Relaxed structures from a DFT study of interstitial H near the interface of Si3N4 on Si(001)

They can include metastable forms and reference structures, such as a clean host or a free molecule. Learned potentials proposed many of the starting structures, and made any amorphous part.

A periodic cell (H37N144Si326, net moment 1 μB), relaxed in HSE06:
507
Lattice="11.5491 11.5491 0 -11.5491 11.5491 0 0.5542 0.4135 28.1478" pbc="T T T"
Si -4.991 8.949 0.021
Si 6.555 8.948 0.03
H -4.325 14.12 0.032
N 6.861 15.079 0.031
N -0.128 4.847 0.146
N -4.996 10.638 0.112
N 6.546 10.635 0.114
N -4.665 15.086 0.07
N -0.136 16.566 0.107
H 0.669 2.102 0.334
H 0.097 17.539 0.257
H 0.328 5.659 0.541
N -7.385 11.788 0.542
N 4.046 15.514 0.468
N -7.458 15.604 0.549
N 4.161 11.781 0.576
Si -1.837 12.007 0.8
Si 9.722 11.972 0.787
Si -1.838 20.003 0.948
Si -1.644 4.501 0.993
Si -1.828 8.471 0.964
Si -1.622 16.108 0.981
Si 2.489 15.05 1.147
Si -9.011 11.583 1.167
Si 5.646 15.368 1.214
Si 2.552 11.571 1.25
Si -5.862 15.388 1.268
Si 2.872 7.846 1.406
Si -5.906 11.428 1.396
Si 5.65 11.424 1.407
Si 2.826 19.332 1.359
Si 2.614 3.967 1.502
Si -6.328 7.853 1.558
Si 5.248 7.864 1.591
Si -1.616 2.343 2.24
Si -1.589 13.923 2.221
Si -1.752 6.379 2.356
Si 2.14 17.255 2.351
Si -1.764 17.944 2.378
Si -5.646 5.826 2.51
Si -1.91 10.209 2.486
Si 9.65 10.193 2.471
Si 2.246 5.958 2.645
Si -9.366 9.725 2.583
Si 2.188 9.727 2.631
Si -9.301 13.505 2.597
Si -5.564 13.476 2.591
Si 5.986 13.481 2.577
Si -5.626 17.398 2.569
Si 2.271 13.403 2.713
Si -5.822 9.703 2.929
Si 5.745 9.714 2.953
Si -3.516 13.723 3.736
Si 8.019 13.713 3.743
Si 0.199 17.631 3.706
Si 0.209 2.184 3.775
Si -3.651 6.067 3.77
Si 0.167 6.113 3.775
Si 0.102 9.917 3.788
Si 0.199 13.725 3.793
Si -3.638 17.632 3.807
Si 0.115 21.461 3.766
Si 3.983 17.351 3.889
Si -3.716 9.873 3.959
Si 7.853 9.874 3.965
Si -7.448 13.513 4.023
Si 4.092 5.901 4.063
Si 4.149 13.513 4.066
Si -7.693 9.775 4.226
Si 3.879 9.79 4.258
Si -3.612 4.097 5.12
Si 0.188 4.13 5.124
Si -3.612 15.644 5.13
Si 0.187 15.685 5.116
Si 0.184 19.505 5.144
Si 0.179 0.259 5.188
Si -3.684 7.907 5.242
Si 0.162 7.982 5.191
Si -3.647 11.839 5.238
Si 0.168 11.807 5.209
Si 7.905 11.836 5.247
Si 7.881 7.923 5.269
Si -7.492 15.496 5.32
Si 4.056 15.51 5.307
Si 3.961 19.282 5.314
Si 4.019 7.808 5.439
Si -7.542 11.716 5.489
Si 4.022 11.72 5.521
Si -1.717 4.081 6.526
Si -1.713 15.629 6.527
Si 2.071 4.057 6.575
Si -5.61 7.863 6.598
Si -1.745 7.897 6.583
Si 2.033 7.886 6.647
Si -1.735 11.754 6.616
Si 9.828 11.759 6.607
Si -5.52 15.595 6.578
Si 2.07 15.605 6.567
Si 6.028 15.607 6.566
Si -1.714 19.44 6.569
Si 2.036 19.421 6.614
Si 5.994 7.903 6.677
Si -9.529 11.775 6.69
Si -5.535 11.767 6.685
Si 2.02 11.78 6.701
Si 6.029 11.765 6.709
Si -1.729 2.176 7.928
Si -1.733 5.973 7.946
Si -1.731 13.724 7.93
Si -1.728 17.521 7.944
Si 2.045 2.175 7.992
Si -5.575 5.958 7.962
Si 2.062 5.957 7.972
Si 5.981 5.953 7.975
Si -9.473 9.791 7.977
Si -5.573 9.782 7.972
Si -1.744 9.801 7.976
Si 2.071 9.803 8.001
Si 6.004 9.809 8.03
Si 9.824 9.8 7.964
Si -5.56 13.716 7.997
Si 2.045 13.73 7.996
Si 5.989 13.728 7.993
Si 2.061 17.506 7.962
Si -3.659 5.97 9.318
Si 0.167 5.953 9.345
Si 4.017 5.977 9.295
Si -7.523 9.793 9.306
Si 4.027 9.798 9.325
Si -7.535 13.722 9.301
Si -3.631 13.719 9.331
Si 4.016 13.724 9.301
Si 7.919 13.725 9.329
Si -3.651 17.515 9.325
Si 0.17 17.5 9.342
Si 4.015 17.525 9.287
Si 0.145 2.17 9.357
Si -3.669 9.766 9.35
Si 0.169 9.77 9.371
Si 7.915 9.777 9.373
Si 0.144 13.72 9.358
Si 0.181 21.316 9.36
Si 0.174 0.195 10.634
Si 0.17 11.747 10.64
Si -7.527 11.75 10.598
Si -3.656 11.753 10.615
Si 4.022 11.757 10.607
Si 7.906 11.765 10.626
Si -3.664 4.089 10.723
Si 0.171 4.08 10.748
Si 4.004 4.088 10.686
Si -3.676 7.839 10.744
Si 7.88 7.838 10.749
Si 4.02 7.863 10.709
Si -3.662 15.633 10.727
Si 0.171 15.629 10.748
Si 4.004 15.639 10.685
Si 4.019 19.413 10.7
Si 0.181 7.835 10.755
Si 0.183 19.384 10.751
Si -5.598 11.787 11.928
Si 5.955 11.787 11.931
Si -1.749 11.686 11.976
Si 9.811 11.692 11.981
Si -9.439 11.767 11.96
Si 2.108 11.769 11.966
Si -5.631 15.647 12.048
Si 5.918 15.648 12.047
Si -1.747 4.088 12.096
Si 2.115 4.093 12.1
Si -5.629 7.841 12.103
Si -1.752 7.798 12.111
Si 2.123 7.842 12.128
Si 5.924 7.842 12.106
Si -1.746 15.634 12.098
Si 2.115 15.641 12.099
Si -1.747 19.345 12.114
Si 2.124 19.391 12.123
Si -5.568 9.881 13.278
Si 2.078 9.867 13.334
Si 5.98 9.882 13.281
Si -1.74 13.62 13.273
Si 9.813 13.627 13.274
Si -5.665 13.688 13.318
Si 5.884 13.689 13.318
Si 2.077 21.416 13.328
Si 2.15 2.115 13.354
Si -1.749 9.77 13.359
Si 9.797 9.77 13.358
Si 2.148 13.665 13.357
Si -1.746 5.931 13.597
Si 2.142 5.941 13.606
Si 5.884 5.923 13.565
Si -1.745 17.477 13.598
Si 2.142 17.49 13.602
Si 5.884 17.473 13.563
Si -3.693 13.578 14.53
Si 7.857 13.578 14.527
Si 0.184 2.033 14.594
Si -7.5 10.025 14.567
Si 4.049 10.023 14.575
Si 0.181 13.577 14.595
Si -3.683 9.744 14.678
Si 7.864 9.745 14.681
Si 0.162 9.783 14.716
Si 0.161 21.333 14.71
Si -7.522 13.747 14.792
Si 4.027 13.747 14.793
Si -3.736 5.851 14.922
Si -3.736 17.399 14.924
Si 0.213 5.931 14.988
Si 0.214 17.475 14.986
Si 4.027 5.927 15.116
Si 4.026 17.476 15.113
Si -3.698 11.726 15.92
Si 7.848 11.728 15.921
Si -7.433 8.222 15.965
Si 4.116 8.22 15.976
Si 0.097 11.728 16.02
Si 11.643 11.73 16.013
Si 0.171 3.796 16.098
Si -3.775 7.873 16.147
Si 7.768 7.871 16.148
Si -7.536 11.829 16.121
Si 4.013 11.83 16.125
Si -3.686 15.293 16.082
Si 0.17 15.34 16.098
Si 7.863 15.292 16.078
Si 0.29 7.983 16.247
Si 0.287 19.53 16.238
Si -7.553 15.356 16.573
Si 3.995 15.356 16.573
H -1.932 9.809 17.126
H 9.615 9.806 17.12
Si -1.754 3.151 17.275
Si -1.804 8.318 17.305
Si -1.862 12.228 17.279
Si 9.687 12.229 17.276
Si -1.752 14.698 17.28
Si -1.807 19.865 17.297
Si 2.356 8.677 17.4
Si -5.52 11.7 17.379
Si 6.027 11.703 17.383
Si -9.558 11.784 17.388
Si 1.993 11.783 17.399
Si 2.351 20.224 17.383
Si -5.647 8.528 17.456
Si 5.901 8.529 17.466
Si -5.382 14.761 17.645
Si 6.167 14.762 17.643
Si 1.812 3.307 17.728
Si 1.81 14.85 17.728
N -5.467 10.13 18.164
N 6.083 10.134 18.167
N -9.444 10.239 18.239
N 2.115 10.243 18.257
N -5.268 13.096 18.447
N 1.626 1.637 18.465
N 6.277 13.1 18.452
N 1.631 13.185 18.475
N 2.768 18.973 18.529
N 2.772 7.43 18.55
N -5.905 7.37 18.725
N 5.645 7.382 18.747
H -5.174 6.67 18.799
H 6.386 6.694 18.836
N -1.745 3.992 18.862
N 1.34 4.52 18.936
H 0.041 7.193 18.885
H -4.728 10.093 18.875
H 6.821 10.098 18.878
N -1.742 15.531 18.871
N -4.9 15.871 18.946
N 6.649 15.88 18.938
N 1.336 16.06 18.935
H 0.035 18.729 18.866
N 4.019 5.09 19.432
Si 4.176 6.824 19.416
N -0.403 9.878 19.429
Si -1.606 11.143 19.392
Si 9.933 11.136 19.385
N 4.017 16.636 19.423
Si 4.173 18.37 19.394
N -0.416 21.419 19.423
Si 1.359 7.33 19.54
Si 1.354 18.87 19.516
Si -1.711 8.707 19.614
Si -1.724 20.247 19.605
Si -3.322 4.062 19.663
Si -0.218 4.238 19.744
Si -3.322 15.598 19.668
Si 1.255 10.142 19.79
Si -0.217 15.782 19.755
Si 1.246 21.684 19.77
Si 0.785 1.354 20.028
Si 0.794 12.908 20.042
N -2.777 10.067 20.122
N 8.758 10.057 20.11
N -0.864 12.409 20.211
N 10.677 12.396 20.213
Si -5.131 13.231 20.205
Si 6.413 13.239 20.211
Si -6.18 15.838 20.19
Si 5.371 15.845 20.182
Si 2.471 4.888 20.258
Si 2.472 16.432 20.253
H -1.485 13.185 20.407
H 10.06 13.175 20.406
N 1.633 20.267 20.53
N 0.496 2.91 20.634
N 1.641 8.725 20.553
N -3.722 14.156 20.61
N 7.822 14.171 20.606
N -6.444 14.239 20.692
N 5.104 14.251 20.698
N 0.513 14.465 20.655
N 1.742 6.324 20.816
N -9.949 11.521 20.777
N 1.602 11.529 20.801
N 1.738 17.869 20.796
H -7.528 10.228 20.854
H 3.998 10.24 20.878
N -2.231 7.755 20.986
H -5.388 8.658 21.028
H 6.112 8.673 21.018
N -2.258 19.29 20.971
N -3.153 5.046 21.077
N -3.159 16.58 21.081
N 4.152 7.147 21.194
N 4.151 18.706 21.166
N -0.598 5.053 21.254
N -0.601 16.599 21.264
Si 2.578 7.708 21.536
N -5.551 12.098 21.487
N 5.99 12.113 21.501
Si 2.574 19.253 21.508
H -5.027 5.783 21.593
Si -3.175 9.209 21.599
Si 8.341 9.193 21.578
H -5.036 17.318 21.614
Si -1.945 6.141 21.68
N -4.901 9.215 21.726
N 6.617 9.225 21.708
N -5.774 16.631 21.67
N 5.781 16.647 21.654
Si -1.958 17.681 21.676
N 3.087 4.353 21.801
N 3.091 15.918 21.803
N -7.545 10.376 21.862
N 3.992 10.395 21.886
Si -0.303 3.475 22.022
Si -0.297 15.023 22.04
Si -3.244 15.122 21.99
Si 8.305 15.134 21.982
Si -6.66 13.321 22.141
Si 4.275 5.673 22.219
Si -8.891 11.444 22.197
Si 2.657 11.471 22.227
Si 4.885 13.34 22.153
Si 4.283 17.243 22.198
Si -5.836 10.561 22.275
Si 5.703 10.572 22.284
N -8.373 13.093 22.347
N -1.767 2.76 22.36
N 3.172 13.121 22.356
N -1.76 14.307 22.372
H 0.07 8.707 22.488
H 0.032 20.263 22.462
H 10.945 11.53 22.728
Si 2.502 3.076 22.815
H -0.512 11.568 22.812
Si 2.505 14.652 22.828
N -0.259 19.479 23.032
N -0.224 7.927 23.062
N 2.416 8.061 23.123
N 2.407 19.575 23.099
N 0.82 3.043 23.188
N -2.558 9.527 23.229
N 8.935 9.501 23.214
N 0.823 14.584 23.215
N -2.263 6.406 23.412
N -2.285 17.945 23.405
N -9.488 10.768 23.736
N 10.836 11.47 23.738
N -3.546 15.336 23.701
N 8.001 15.341 23.692
Si -1.717 8.067 23.83
N 2.1 10.836 23.801
N -0.646 11.525 23.819
N 8.206 12.473 23.839
N -6.088 13.563 23.79
N 5.435 13.571 23.814
Si -1.753 19.605 23.808
N 4.208 5.894 23.931
N -3.311 12.473 23.853
Si -2.432 13.946 23.897
Si 9.102 13.936 23.88
N 4.223 17.483 23.905
Si 1.091 18.94 23.912
Si 1.123 7.403 23.959
N -5.489 10.802 23.988
N 6.05 10.808 23.998
N 1.357 17.305 24.092
N 1.376 5.767 24.151
Si 9.187 11.043 24.15
Si -2.304 11.066 24.18
H 4.425 19.454 24.242
H 4.422 7.906 24.275
Si 2.665 9.245 24.312
Si 2.655 20.759 24.283
N 3.087 3.473 24.356
Si -4.948 12.409 24.426
Si 6.579 12.417 24.438
N 3.082 15.065 24.37
Si -3.153 5.307 24.469
Si -3.167 16.854 24.477
H 0.618 5.259 24.603
H 0.609 16.794 24.55
N -7.256 8.816 24.671
N 4.294 8.818 24.702
Si 2.834 16.738 24.739
Si 0.741 23.003 24.673
Si 0.428 2.703 24.801
Si 2.829 5.129 24.773
Si 0.811 11.541 24.777
Si 0.444 14.291 24.841
N -4.502 6.275 24.884
N -4.523 17.81 24.898
N -1.277 2.473 25.05
Si 5.482 5.59 25.031
Si -7.071 14.3 25.044
Si 5.495 17.178 25.011
N -1.264 14.064 25.067
Si 4.465 14.333 25.067
N 1.413 8.435 25.331
Si -5.985 9.747 25.27
Si 5.554 9.762 25.288
N 1.386 19.954 25.296
N 1.291 1.381 25.36
N 1.302 13.035 25.539
N -1.481 19.913 25.531
N -1.439 8.394 25.553
N 8.779 10.806 25.829
N -6.311 15.633 25.81
N 5.229 15.682 25.786
N 0.394 4.048 25.871
N -2.73 10.825 25.855
N 0.398 15.626 25.912
N -2.431 4.861 26
N -2.437 16.43 26.011
N 0.288 22.226 26.086
Si -1.241 3.691 26.223
N 0.359 10.716 26.15
N -4.958 12.54 26.168
N 6.578 12.548 26.181
N -7.621 13.186 26.234
Si 0.084 20.548 26.219
N -4.553 8.822 26.272
N 6.961 8.816 26.286
Si 0.122 9.041 26.264
Si 8.8 9.198 26.338
N 3.93 13.273 26.317
Si -1.244 15.268 26.252
Si 6.737 7.048 26.445
Si -4.77 7.058 26.435
Si -2.72 9.214 26.353
N 2.82 5.155 26.534
N -6.76 10.534 26.535
N 4.754 10.574 26.526
N 2.815 16.885 26.48
N 5.163 6.475 26.557
N 5.198 18.063 26.554
Si -9.253 13.044 26.749
Si 2.315 13.27 26.947
H -7.504 10.015 26.978
H 4.025 10.045 26.98
Si -3.537 11.93 27.025
Si 8.002 11.918 27.018
Si -6.484 12.147 26.98
Si 5.044 12.177 27.003
Si 4.452 5.006 27.102
Si 4.442 16.612 27.063
Si 1.424 4.402 27.194
Si 1.423 16.121 27.162
H -1.306 3.226 27.613
H -1.304 14.8 27.638
N 1.848 2.83 27.747
Si -2.958 5.068 27.667
N -3.747 6.571 27.681
Si -2.962 16.638 27.681
N -3.788 18.122 27.697
Si 0.452 11.083 27.828
Si 0.447 22.556 27.774
N -9.478 11.726 27.896
N 9.053 12.836 27.884
N -2.512 12.868 27.902
N 2.078 14.74 27.945
N 8.833 8.988 28.049
N 0.052 9.265 28.027
N 2.036 11.898 28.013
N 0.036 20.76 27.985
H -3.16 7.306 28.063
H 2.983 8.296 28.133
N -2.708 8.994 28.062
H 7.738 14.523 28.122
H -3.201 18.861 28.069
H 3.005 19.907 28.074
